Relaxed surfaces of NiSr2N2 (I4/mmm)

Miller indices refer to the conventional cell with roughly a = 3.8 Å, c = 12.5 Å. A slab's termination, or an adsorbate's site, needn't be the most stable one. Unless it was free, the lattice is the bulk crystal's, which may come from another functional.

A (110) slab (16 N, 8 Ni and 16 Sr atoms), relaxed in r2SCAN+rVV10:
40
Lattice="6.7633 0 0 -2.4716 9.8584 0 0 0 23.4657" pbc="T T F"
Ni 0.002 0.001 7.674
Sr 2.822 1.706 7.734
Sr -0.673 3.221 7.736
Ni 2.148 4.93 7.674
Sr 4.968 6.635 7.734
Sr 1.472 8.15 7.736
N 5.167 0.689 7.787
N 3.744 4.238 7.787
N 0.549 5.618 7.787
N -0.873 9.167 7.787
Sr 5.09 0.713 10.401
N 2.672 1.76 10.356
Ni 1.073 2.453 10.364
N -0.527 3.143 10.355
Sr 3.819 4.191 10.399
Sr 0.472 5.642 10.401
N 4.817 6.689 10.356
Ni 3.219 7.382 10.364
N 1.619 8.072 10.355
Sr -0.798 9.12 10.399
N 5.165 0.668 13.11
Sr 2.747 1.715 13.064
Sr -0.6 3.166 13.066
N 3.746 4.214 13.111
Ni 2.147 4.904 13.102
N 0.548 5.597 13.11
Sr 4.893 6.644 13.064
Sr 1.546 8.095 13.066
N -0.871 9.143 13.111
Ni 4.292 9.834 13.102
Sr 5.014 0.722 15.732
N 2.67 1.739 15.678
N -0.525 3.119 15.679
Sr 3.893 4.136 15.73
Sr 0.397 5.651 15.732
N 4.816 6.668 15.678
N 1.621 8.048 15.679
Sr -0.725 9.065 15.73
Ni 1.071 2.427 15.791
Ni 3.217 7.356 15.791

A (001) slab (8 N, 4 Ni and 8 Sr atoms), relaxed in r2SCAN+rVV10:
20
Lattice="3.8093 0 0 0 7.587 0 0 0 25.2806" pbc="T T F"
Sr 0 3.777 7.656
Sr 0 7.571 7.656
N 1.905 1.88 7.798
N 1.905 5.674 7.798
Ni 1.905 1.88 9.535
Ni 1.905 5.674 9.535
N 1.905 1.874 11.277
N 1.905 5.668 11.277
Sr 0 3.774 11.38
Sr 0 7.567 11.38
Sr 1.905 1.868 13.9
Sr 1.905 5.661 13.9
N 0 3.767 14.003
N 0 7.56 14.003
Ni 0 3.761 15.746
Ni 0 7.554 15.746
N 0 3.761 17.482
N 0 7.554 17.482
Sr 1.905 1.864 17.624
Sr 1.905 5.658 17.624
